Relaxed surfaces of Ca2Rh3In (R-3m)

Miller indices refer to the conventional cell with roughly a = 5.6 Å, c = 13.0 Å. A slab's termination, or an adsorbate's site, needn't be the most stable one. Unless it was free, the lattice is the bulk crystal's, which may come from another functional.

A (11-23) slab (20 Ca, 10 In and 30 Rh atoms), relaxed in r2SCAN:
60
Lattice="9.5179 0 0 2.7595 10.3383 0 0 0 26.684" pbc="T T F"
Rh 3.577 5.773 7.915
Ca 9.626 9.218 8.22
Ca 8.239 4.186 8.273
In 6.035 6.553 8.52
In 4.683 1.331 8.553
Rh 9.294 1.183 8.762
Rh 10.816 6.326 8.834
Ca 3.613 8.604 8.806
Ca 2.172 3.414 8.876
Rh 5.187 3.969 8.896
Rh 6.754 9.147 8.972
Rh 6.996 1.878 9.752
Rh 8.332 7.029 9.768
Ca 2.224 0.52 10.749
Ca 3.597 5.74 10.756
Rh 4.443 2.631 10.975
In 9.26 2.607 10.995
Rh 9.963 5.151 10.994
Rh 5.856 7.806 11.02
In 10.63 7.789 11.008
Rh 11.35 10.332 10.976
Ca 6.795 4.75 11.277
Ca 8.208 9.946 11.306
Rh 2.08 3.273 12.117
Rh 3.463 8.464 12.146
Ca 6.863 1.812 13.025
Ca 8.232 6.97 13.017
Rh 3.697 1.325 13.342
In 4.385 3.904 13.324
Rh 9.126 3.923 13.333
Rh 5.077 6.495 13.342
In 5.769 9.086 13.36
Rh 10.546 9.066 13.351
Ca 0.532 0.839 13.659
Ca 1.922 6.019 13.667
Rh 6.691 4.525 14.538
Rh 8.074 9.716 14.567
Ca 1.946 3.043 15.378
Ca 3.359 8.239 15.407
Rh 2.952 0.02 15.709
In 7.652 0.043 15.689
Rh 8.322 2.657 15.708
Rh 4.298 5.183 15.664
In 9.042 5.2 15.676
Rh 9.709 7.838 15.69
Ca 5.17 2.131 15.935
Ca 6.557 7.25 15.928
Rh 0.398 0.773 16.932
Rh 1.822 5.96 16.916
Rh 3.4 3.842 17.712
Rh 4.967 9.021 17.788
Ca 7.982 9.575 17.808
Rh 7.618 1.467 17.922
Ca 6.541 4.385 17.878
Rh 8.856 6.663 17.85
In 2.712 1.32 18.131
In 4.119 6.436 18.164
Ca 11.433 8.803 18.411
Ca 10.046 3.771 18.464
Rh 6.577 7.216 18.769

A (10-11) slab (12 Ca, 6 In and 18 Rh atoms), relaxed in r2SCAN:
36
Lattice="5.3501 0 0 -0.441 9.5077 0 0 0 28.5579" pbc="T T F"
Rh 3.434 5.266 7.706
Ca 0.833 3.889 8.027
Ca 2.685 8.069 7.989
In 2.524 1.489 9.576
In 4.926 6.341 9.633
Rh 3.662 3.875 9.821
Rh 5.204 1.512 9.936
Rh 2.21 6.118 9.923
Rh 0.75 8.717 9.956
Ca 3.412 8.62 11.449
Ca 1.01 3.839 11.458
Rh 3.741 2.208 11.995
Rh 0.784 7.037 12.023
Ca 1.102 0.675 12.603
Ca 3.56 5.411 12.59
Rh 3.682 0.613 14.279
Rh 2.244 3.001 14.256
In 4.91 2.995 14.277
Rh 0.786 5.367 14.279
In 2.012 7.739 14.281
Rh 4.679 7.733 14.302
Ca 0.911 0.552 15.955
Ca 3.363 5.323 15.968
Rh 0.789 3.698 16.535
Rh 3.182 8.526 16.563
Ca 3.51 2.114 17.109
Ca 0.563 6.895 17.1
Rh 0.823 2.017 18.602
Rh 4.712 4.616 18.635
Rh 1.719 9.222 18.622
Rh 3.261 6.859 18.737
In 1.996 4.393 18.925
In 4.399 9.245 18.981
Ca 0.74 6.845 20.531
Ca 4.238 2.665 20.569
Rh 3.489 5.468 20.852

A (01-12) slab (16 Ca, 8 In and 24 Rh atoms), relaxed in r2SCAN:
48
Lattice="5.3501 0 0 0 11.1325 0 0 0 30.4359" pbc="T T F"
In 5.173 0 7.415
Rh 2.457 0 7.876
Ca 1.564 2.712 8.349
Ca 1.564 8.42 8.349
Rh 4.158 1.409 9.469
Rh 4.158 9.723 9.469
Rh 4.207 4.288 9.587
Rh 4.207 6.844 9.587
Ca 1.407 0 10.444
Ca 1.513 5.566 10.456
Rh 0.25 2.839 11.305
In 2.898 2.797 11.349
Rh 0.25 8.293 11.305
In 2.898 8.336 11.349
Ca 4.241 0 12.324
Ca 4.293 5.566 12.359
Rh 1.638 1.42 13.28
Rh 1.669 4.164 13.317
Rh 1.669 6.969 13.317
Rh 1.638 9.713 13.28
Ca 4.39 2.785 14.263
Ca 4.39 8.347 14.263
In 0.431 0 15.191
Rh 3.105 0 15.194
In 0.451 5.566 15.245
Rh 3.127 5.566 15.242
Ca 1.842 2.781 16.173
Ca 1.842 8.352 16.173
Rh 4.563 1.402 17.119
Rh 4.563 9.73 17.119
Rh 4.595 4.147 17.156
Rh 4.595 6.986 17.156
Ca 1.939 0 18.077
Ca 1.991 5.566 18.112
Rh 0.632 2.727 19.131
In 3.334 2.77 19.087
Rh 0.632 8.406 19.131
In 3.334 8.363 19.087
Ca 4.719 0 19.98
Ca 4.825 5.566 19.992
Rh 2.025 1.278 20.849
Rh 2.025 9.855 20.849
Rh 2.074 4.157 20.967
Rh 2.074 6.976 20.967
Ca 4.668 2.854 22.087
Ca 4.668 8.278 22.087
Rh 3.776 5.566 22.56
In 1.06 5.566 23.021

A (0001) slab (16 Ca, 8 In and 24 Rh atoms), relaxed in r2SCAN:
48
Lattice="5.5663 0 0 0 9.6411 0 0 0 32.1296" pbc="T T F"
In 0 9.624 7.542
Ca 2.783 1.788 8.093
Ca 0 6.266 8.212
Rh 0 1.72 9.541
Rh 1.458 8.777 9.584
Rh 4.108 8.777 9.584
Rh 1.472 4.037 9.707
Rh 4.094 4.037 9.707
Rh 2.783 6.363 9.718
Ca 2.783 1.605 11.264
Ca 0 6.419 11.337
In 0 3.224 11.758
In 2.783 8.018 11.78
Ca 0 0.002 12.223
Ca 2.783 4.811 12.387
Rh 1.373 2.408 13.917
Rh 4.193 2.408 13.917
Rh 2.783 9.619 13.922
Rh 0 4.804 13.954
Rh 1.412 7.24 13.961
Rh 4.155 7.24 13.961
Ca 2.783 4.831 15.537
Ca 0 9.629 15.452
In 2.783 1.602 16.045
In 0 6.433 16.085
Ca 0 3.203 16.592
Ca 2.783 8.046 16.677
Rh 1.371 0.794 18.169
Rh 4.195 0.794 18.169
Rh 2.783 3.23 18.176
Rh 1.41 5.627 18.213
Rh 4.157 5.627 18.213
Rh 0 8.056 18.208
Ca 0 3.223 19.742
Ca 2.783 8.032 19.906
In 0 0.016 20.35
In 2.783 4.81 20.371
Ca 2.783 1.615 20.793
Ca 0 6.429 20.866
Rh 0 1.671 22.412
Rh 1.311 3.997 22.423
Rh 4.255 3.997 22.423
Rh 1.325 8.898 22.546
Rh 4.241 8.898 22.546
Rh 2.783 6.314 22.589
Ca 2.783 1.768 23.918
Ca 0 6.247 24.037
In 2.783 8.052 24.588

A (21-31) slab (24 Ca, 12 In and 36 Rh atoms), relaxed in r2SCAN:
72
Lattice="10.7003 0 0 2.0136 11.8922 0 0 0 25.8434" pbc="T T F"
Rh 3.678 5.254 7.817
Ca 3.734 0.071 7.92
Ca 10.818 11.854 7.922
In 2.377 3.012 8.222
In 7.765 3.081 8.265
Rh 6.067 8.918 8.616
Rh 11.4 8.883 8.608
Rh 10.406 2.893 8.713
Rh 5.078 3.09 8.666
Ca 11.564 5.756 8.811
Ca 6.236 5.865 8.96
Ca 3.479 7.856 9.274
Rh 6.505 1.013 9.438
Ca 8.883 7.951 9.354
Rh 1.273 0.979 9.509
In 2.096 10.596 10.132
Rh 9.012 4.58 10.157
In 7.449 10.598 10.167
Rh 3.622 4.634 10.279
Rh 4.754 10.575 10.296
Rh 10.105 10.565 10.365
Ca 9.216 1.494 10.958
Ca 3.873 1.571 10.984
Rh 6.183 8.363 11.111
Rh 11.561 8.353 11.092
Ca 1.079 3.378 11.384
Ca 6.422 3.416 11.357
Rh 2.204 6.199 11.94
Rh 7.563 6.231 11.919
In 10.233 6.207 11.899
Rh 1.292 0.247 12.048
Rh 6.616 0.277 12.02
In 4.878 6.196 11.985
Ca 3.407 9.006 12.649
Ca 8.761 9.003 12.697
Rh 9.033 3.988 12.823
Rh 3.68 3.997 13.02
Ca 5.966 10.873 13.147
Ca 11.32 10.87 13.195
Rh 6.098 7.707 13.823
Rh 11.422 7.737 13.796
In 2.481 1.777 13.944
Rh 5.151 1.754 13.924
In 7.836 1.788 13.859
Rh 10.51 1.785 13.904
Ca 0.934 4.606 14.459
Ca 6.292 4.569 14.486
Rh 8.544 11.514 14.732
Rh 3.167 11.523 14.751
Ca 8.841 6.413 14.859
Ca 3.498 6.49 14.885
Rh 4.623 9.311 15.479
Rh 9.973 9.301 15.548
Rh 9.092 3.35 15.564
Rh 3.702 3.404 15.687
In 1.931 9.28 15.711
In 7.278 9.278 15.676
Rh 11.441 7.006 16.334
Rh 6.208 6.971 16.405
Ca 3.831 0.033 16.49
Ca 9.235 0.128 16.569
Ca 6.478 2.119 16.883
Ca 1.15 2.229 17.032
Rh 2.308 5.091 17.131
Rh 7.636 4.894 17.177
Rh 3.327 10.993 17.235
Rh 8.661 10.959 17.227
In 4.949 4.904 17.579
In 10.336 4.973 17.621
Ca 8.98 7.913 17.923
Ca 3.91 8.023 17.922
Rh 9.036 2.73 18.026

A (11-23) slab (10 Ca, 5 In and 15 Rh atoms), relaxed in r2SCAN with the first 11 atoms held:
30
Lattice="5.3501 0 0 -2.4546 9.196 0 0 0 25.8155" pbc="T T F"
Rh -0.786 5.301 11.307
Ca 1.843 1.104 12.176
Rh 4.564 2.775 12.473
Rh 0.661 7.372 12.473
In 3.337 7.372 12.473
Ca 1.935 4.445 12.771
Rh 4.564 0.248 13.64
Ca -0.612 5.246 14.508
Rh 0.661 2.319 14.806
In 3.337 2.319 14.806
Rh 2.109 6.917 14.806
Ca 4.574 1.848 7.392
In 0.429 8.282 7.71
Rh 1.803 3.636 7.906
Ca -1.046 5.363 8.012
Rh 3.062 8.272 8.088
Rh 1.756 1.204 8.914
Ca 1.801 6.15 9.885
In 0.443 3.225 10.13
Rh 3.152 3.217 10.129
Rh -0.759 7.768 10.132
Ca 4.353 0.306 10.438
Ca -0.496 8.59 15.053
Rh 2.004 4.328 16.085
Rh -1.744 6.573 16.889
Ca 4.688 0.146 16.953
Rh 1.977 1.756 16.98
In 0.945 6.424 17.312
Ca -0.908 3.717 17.586
Rh -0.47 8.603 17.899

A (12-32) slab (24 Ca, 12 In and 36 Rh atoms), relaxed in r2SCAN:
72
Lattice="9.5179 0 0 2.5116 13.7601 0 0 0 25.5361" pbc="T T F"
In 11.983 13.697 7.485
Rh 1.767 7.197 7.772
Ca 7.664 2.859 7.912
Ca 3.852 9.335 7.92
Rh 6.747 9.196 8.623
Ca 9.897 9.757 8.599
Rh 0.761 2.174 8.663
Rh 3.797 5.951 8.7
Rh 9.779 12.832 8.685
Ca 3.836 2.793 8.769
In 1.377 4.829 9.032
In 7.371 11.745 9.005
Rh 5.943 4.897 9.374
Ca 8.338 6.78 9.413
Rh 2.551 11.796 9.383
Ca 4.868 13.639 9.682
Rh 5.568 0.337 10.156
Rh 2.021 7.345 10.224
Rh 5.151 10.696 10.211
Rh 8.67 3.903 10.292
Ca 5.211 7.637 10.639
Ca 8.704 0.743 10.659
In 6.253 2.815 10.933
In 2.785 9.726 11.03
Rh 7.587 9.68 10.966
Rh 1.535 2.874 11.054
Ca 3.747 4.929 11.488
Ca 9.776 11.75 11.456
Rh 3.903 1.834 11.8
Rh 6.966 5.275 11.842
Rh 9.94 8.698 11.79
Rh 3.486 12.154 11.906
Ca 10.106 5.644 12.264
Ca 6.597 12.473 12.273
Rh 6.34 0.788 12.683
In 7.654 7.697 12.735
In 1.616 0.841 12.801
Rh 2.93 7.75 12.854
Ca 8.682 2.894 13.272
Ca 5.185 9.825 13.263
Rh 8.296 10.143 13.63
Rh 2.304 3.263 13.694
Rh 5.367 6.703 13.736
Rh 11.36 13.6 13.747
Ca 5.523 3.608 14.048
Ca 2.005 10.547 14.08
Rh 7.735 5.663 14.482
In 8.997 12.571 14.506
In 3.017 5.723 14.603
Rh 4.195 12.618 14.571
Ca 4.059 0.901 14.897
Ca 10.084 7.795 14.877
Rh 10.118 4.635 15.244
Rh 7.249 1.192 15.312
Rh 6.631 11.601 15.325
Rh 3.702 8.201 15.38
Ca 6.913 8.659 15.855
Ca 0.932 1.758 16.124
Rh 3.327 3.641 16.162
Rh 9.23 10.502 16.153
In 7.893 3.708 16.505
In 4.41 10.552 16.531
Rh 5.473 2.586 16.836
Ca 5.434 5.745 16.767
Rh 8.509 6.363 16.873
Rh 2.003 9.466 16.851
Ca 11.403 12.541 16.937
Rh 5.035 13.102 16.913
Ca 1.606 5.679 17.624
Ca 7.93 12.962 17.616
Rh 7.503 1.34 17.765
In 9.316 8.601 18.051

A (02-21) slab (20 Ca, 10 In and 30 Rh atoms), relaxed in r2SCAN:
60
Lattice="9.1385 0 0 3.3904 10.6037 0 0 0 26.8642" pbc="T T F"
In 0.031 0.003 7.471
Ca 7.544 9.326 8.176
Ca 6.087 3.848 8.314
Ca 9.436 2.966 8.847
Ca 10.929 8.078 8.848
Rh 2.162 0.721 8.926
Rh 7.03 0.688 8.855
Rh 8.675 5.953 8.878
Rh 4.693 8.748 8.914
Rh 3.174 3.522 8.999
Rh 3.902 5.942 8.975
In 6.286 6.758 9.705
In 4.593 1.45 9.763
Ca 9.058 0.029 10.804
Ca 10.796 5.321 10.86
Rh 9.345 10.068 10.934
Rh 6.875 2.267 10.964
Rh 7.709 4.823 11.02
Rh 8.545 7.512 10.992
Rh 2.305 2.215 11.123
Rh 3.968 7.471 11.093
Ca 4.665 4.363 11.387
Ca 6.309 9.664 11.362
In 10.817 8.233 12.23
In 9.137 2.921 12.251
Ca 4.546 1.462 13.095
Ca 6.24 6.776 13.084
Rh 1.437 1.001 13.432
Rh 6.863 3.656 13.442
Rh 3.132 6.303 13.432
Rh 3.977 8.949 13.409
Rh 8.54 8.951 13.423
Rh 2.287 3.657 13.455
Ca 7.466 0.541 13.77
Ca 9.163 5.83 13.78
In 4.586 4.374 14.634
In 6.266 9.685 14.613
Ca 9.094 2.943 15.502
Ca 10.738 8.243 15.477
Rh 3.959 10.392 15.742
Rh 2.297 5.136 15.771
Rh 7.694 7.784 15.844
Rh 6.058 2.539 15.93
Rh 6.858 5.095 15.872
Rh 8.528 10.34 15.9
Ca 4.607 7.286 16.004
Ca 2.955 1.974 16.06
In 7.42 0.553 17.101
In 9.117 5.849 17.16
Rh 0.712 1.282 17.938
Rh 2.363 6.664 17.889
Rh 3.091 9.084 17.865
Rh 4.983 1.315 18.009
Rh 1.572 3.858 17.951
Ca 4.474 4.529 18.016
Rh 6.728 6.654 17.986
Ca 5.967 9.64 18.017
Ca 9.316 8.758 18.55
Ca 7.859 3.281 18.689
In 2.843 2 19.393

A (01-11) slab (28 Ca, 14 In and 42 Rh atoms), relaxed in r2SCAN:
84
Lattice="11.1325 0 0 -2.7831 13.7078 0 0 0 25.5494" pbc="T T F"
Rh 8.349 6.147 7.884
In 8.35 3.504 8.109
Ca -0.086 7.282 8.055
Ca 5.651 7.268 8.058
In 2.783 3.576 8.194
Ca 2.797 12.994 8.298
Ca 8.336 12.978 8.271
Rh -1.513 10.139 8.511
Rh 1.517 10.132 8.518
Rh 4.062 10.127 8.515
Rh 7.071 10.137 8.509
Rh 8.347 1.062 9.145
Rh 2.787 1.08 9.151
Ca -0.003 2.544 9.521
Ca 5.569 2.551 9.527
In -0.005 12.059 9.546
In 5.572 12.049 9.568
Rh 1.445 5.114 9.919
Rh 4.121 5.115 9.921
Rh 7.01 5.165 9.891
Rh 9.692 5.164 9.888
Ca 2.784 7.88 10.035
Ca 8.349 7.973 10.093
Rh 0.028 9.393 10.506
Rh 5.54 9.394 10.523
Ca 2.786 10.948 11.04
Ca 8.347 10.987 11.041
Rh 6.922 0.039 11.15
Rh 1.342 0.064 11.119
Rh 4.228 0.05 11.12
Rh 9.772 0.056 11.148
In 0.004 6.868 11.317
In 5.562 6.864 11.322
Ca 2.782 2.829 11.5
Ca 8.35 2.859 11.472
Rh 0.05 4.3 12.068
Rh 5.515 4.299 12.073
Ca 2.78 5.769 12.72
Ca 8.354 5.764 12.687
In -0.009 1.745 12.775
In 5.576 1.742 12.774
Rh -1.381 8.598 12.786
Rh 1.392 8.598 12.775
Rh 4.164 8.597 12.764
Rh 6.958 8.598 12.775
Ca 0.004 11.427 12.829
Ca 5.562 11.431 12.863
Rh 2.733 12.895 13.481
Rh 8.4 12.896 13.476
Ca 2.784 0.659 14.05
Ca 8.349 0.628 14.077
In 2.779 10.327 14.233
In 8.353 10.332 14.228
Rh 1.339 3.438 14.429
Rh 4.224 3.424 14.431
Rh 6.927 3.432 14.402
Rh 9.777 3.449 14.4
Ca -0.002 6.247 14.509
Ca 5.568 6.209 14.508
Rh 2.755 7.802 15.044
Rh 8.376 7.802 15.026
Ca 5.567 9.223 15.457
Ca -0.001 9.315 15.514
Rh -1.338 12.081 15.629
Rh 1.338 12.082 15.63
Rh 4.223 12.031 15.662
Rh 6.906 12.03 15.658
Ca -0.003 0.937 16.023
Ca 5.569 0.944 16.029
In 2.788 5.136 16.003
In 8.344 5.146 15.981
Rh 2.779 2.408 16.398
Rh 8.351 2.426 16.404
Rh -1.279 7.068 17.034
Rh 1.266 7.064 17.032
Rh 4.297 7.056 17.038
Rh 6.845 7.058 17.041
Ca -0.014 4.202 17.251
Ca 5.58 4.218 17.279
In 0 13.62 17.355
In 5.565 13.692 17.44
Ca 2.869 9.913 17.495
Ca 8.265 9.928 17.492
Rh 5.566 11.048 17.666

A (01-15) slab (20 Ca, 10 In and 30 Rh atoms), relaxed in r2SCAN:
60
Lattice="9.5179 0 0 -3.2553 10.646 0 0 0 26.3469" pbc="T T F"
Rh 1.914 3.492 7.844
Ca 7.07 2.176 8.275
Ca 5.346 7.445 8.299
Ca 3.32 1.05 8.647
In 4.32 4.231 8.56
Ca 1.681 6.304 8.646
In 2.765 9.579 8.583
Rh 0.38 1.627 8.826
Rh -0.408 4.181 8.819
Rh -1.337 6.959 8.825
Rh -2.083 9.454 8.838
Rh 6.638 4.976 9.701
Rh 5.068 10.241 9.729
Ca 1.963 3.513 10.692
Ca 0.292 8.818 10.688
Rh 5.836 0.426 10.774
Rh 5.123 2.947 10.813
Rh 4.238 5.734 10.838
Rh 3.417 8.225 10.794
In -0.537 5.663 10.946
In 1.128 0.339 10.951
Ca 8.262 2.523 11.206
Ca 6.611 7.843 11.224
Rh 3.485 1.044 12.017
Rh 1.817 6.395 12.022
Ca 6.517 4.907 12.88
Ca 4.892 10.224 12.874
Rh 1.003 1.759 13.178
In 5.781 1.763 13.164
Rh 0.194 4.425 13.173
Rh -0.615 7.09 13.169
In 4.125 7.087 13.183
Rh -1.434 9.748 13.173
Ca 3.389 3.943 13.467
Ca 1.759 9.272 13.473
Rh 8.089 2.454 14.325
Rh 6.422 7.806 14.33
Ca 3.295 1.006 15.123
Ca 1.644 6.326 15.141
In 0.925 3.187 15.401
In -0.74 8.511 15.396
Rh 5.668 3.115 15.509
Rh 4.783 5.903 15.534
Rh 6.489 0.624 15.553
Rh 4.07 8.424 15.573
Ca 0.096 0.032 15.659
Ca -1.575 5.336 15.654
Rh 3.268 3.874 16.646
Rh 1.583 9.255 16.618
Rh 1.725 1.891 17.522
Rh 0.796 4.669 17.528
Rh 0.008 7.223 17.521
Rh -0.784 10.042 17.509
Ca 8.225 2.546 17.7
Ca 6.586 7.8 17.7
In 5.586 4.619 17.787
In 3.886 9.916 17.764
Ca 4.56 1.405 18.048
Ca 2.836 6.673 18.072
Rh -1.525 5.358 18.503

A (20-25) slab (24 Ca, 12 In and 36 Rh atoms), relaxed in r2SCAN:
72
Lattice="5.5663 0 0 0 23.4719 0 0 0 25.5616" pbc="T T F"
In 0 0.235 7.404
Ca 0 4.842 7.813
Ca 2.783 16.646 7.806
Rh 0 7.775 8.455
Rh 2.783 19.527 8.463
Rh 1.419 2.068 8.721
Rh 4.147 2.068 8.721
Rh 1.439 13.806 8.671
Rh 4.127 13.806 8.671
Ca 0 11.124 8.934
Ca 0 20.319 8.98
Ca 2.783 22.77 9.034
Ca 2.783 8.529 9.052
In 2.783 4.264 9.22
In 0 15.926 9.225
Rh 0 0.375 10.13
Rh 1.339 6.223 10.231
Rh 4.227 6.223 10.231
Rh 2.783 12.192 10.159
Rh 1.419 17.967 10.186
Rh 4.148 17.967 10.186
Ca 0 3.543 10.944
Ca 2.783 15.284 10.888
In 0 8.469 10.968
In 2.783 20.154 10.988
Ca 0 13.396 11.246
Ca 2.783 1.655 11.346
Rh 1.419 10.564 11.74
Rh 4.147 10.564 11.74
Rh 1.399 22.27 11.817
Rh 4.167 22.27 11.817
Rh 2.783 4.681 11.941
Rh 0 16.436 11.931
Ca 2.783 7.727 12.48
Ca 0 19.481 12.488
In 0 0.894 12.78
In 2.783 12.677 12.782
Ca 0 5.845 13.081
Ca 2.783 17.563 13.074
Rh 0 8.891 13.621
Rh 2.783 20.608 13.63
Rh 1.384 14.773 13.744
Rh 4.182 14.773 13.744
Rh 1.364 3.008 13.821
Rh 4.202 3.008 13.821
Ca 0 11.917 14.215
Ca 2.783 0.176 14.316
In 2.783 5.103 14.594
Ca 2.783 10.028 14.618
In 0 16.889 14.574
Ca 0 21.759 14.674
Rh 1.444 7.349 15.331
Rh 4.122 7.349 15.331
Rh 0 1.379 15.403
Rh 2.783 13.197 15.431
Rh 1.364 19.077 15.376
Rh 4.202 19.077 15.376
In 0 9.307 16.342
In 2.783 21.118 16.337
Ca 0 5.043 16.51
Ca 0 14.274 16.528
Ca 2.783 2.448 16.628
Ca 2.783 16.725 16.581
Rh 1.364 11.504 16.841
Rh 4.202 11.504 16.841
Rh 1.344 23.238 16.891
Rh 4.222 23.238 16.891
Rh 2.783 5.797 17.106
Rh 0 17.516 17.099
Ca 2.783 8.73 17.748
Ca 0 20.398 17.756
In 2.783 13.337 18.158

A (10-17) slab (24 Ca, 12 In and 36 Rh atoms), relaxed in r2SCAN:
72
Lattice="11.1325 0 0 -2.7831 12.0338 0 0 0 25.3007" pbc="T T F"
Rh 8.338 1.818 7.601
Ca -0.015 9.338 7.834
Ca 5.567 9.374 7.852
In -0.016 6.089 8.324
In 5.582 6.089 8.318
Ca -0.095 2.539 8.647
Rh -1.461 11.801 8.614
Rh 1.462 11.79 8.622
Rh 4.145 11.846 8.626
Rh 6.978 11.85 8.612
Ca 5.661 2.547 8.665
Rh 2.768 9.721 9.314
Rh 8.356 9.751 9.33
Ca 8.35 4.736 9.352
Ca 2.782 4.942 9.445
In 2.783 1.543 9.898
Rh 7.012 7.566 10.025
In 8.351 1.464 10.147
Rh -1.446 7.554 10.053
Rh 1.405 7.568 10.094
Rh 4.161 7.579 10.06
Rh -0.014 5.234 10.827
Rh 5.583 5.211 10.82
Ca -0.002 10.397 10.84
Ca 5.569 10.384 10.868
Ca 0.043 0.237 11.22
Ca 5.525 0.231 11.219
Rh 1.407 3.111 11.595
Rh 4.15 3.105 11.608
Rh 6.971 3.088 11.711
Rh 9.741 3.094 11.694
In 2.805 9.065 11.877
In 8.328 9.061 11.878
Ca 8.36 5.865 12.387
Ca 2.772 5.914 12.463
Rh 2.798 0.846 12.578
Rh 8.335 0.748 12.723
Ca 5.577 7.714 12.838
Ca -0.011 7.763 12.913
In 0.021 4.567 13.422
In 5.544 4.563 13.424
Rh -1.392 10.534 13.606
Rh 1.379 10.54 13.59
Rh 4.199 10.523 13.693
Rh 6.943 10.517 13.706
Ca -0.043 1.358 14.081
Ca 5.607 1.364 14.082
Ca 2.78 3.244 14.433
Ca 8.351 3.232 14.46
Rh 2.767 8.417 14.481
Rh 8.363 8.394 14.473
In 2.781 0.13 15.154
Rh 4.188 6.049 15.241
Rh -1.338 6.074 15.248
Rh 6.945 6.061 15.206
Rh 1.337 6.062 15.276
In 8.35 0.052 15.403
Ca 5.567 8.686 15.856
Ca -0.001 8.892 15.949
Rh -0.007 3.877 15.971
Rh 5.581 3.907 15.987
Ca 2.689 11.081 16.636
Rh 1.371 1.778 16.689
Rh 4.204 1.782 16.675
Rh 6.887 1.838 16.678
Rh 9.81 1.827 16.687
Ca 8.445 11.089 16.654
In 2.767 7.54 16.982
In 8.365 7.539 16.977
Ca 2.783 4.254 17.449
Ca 8.364 4.29 17.467
Rh 0.011 11.81 17.7
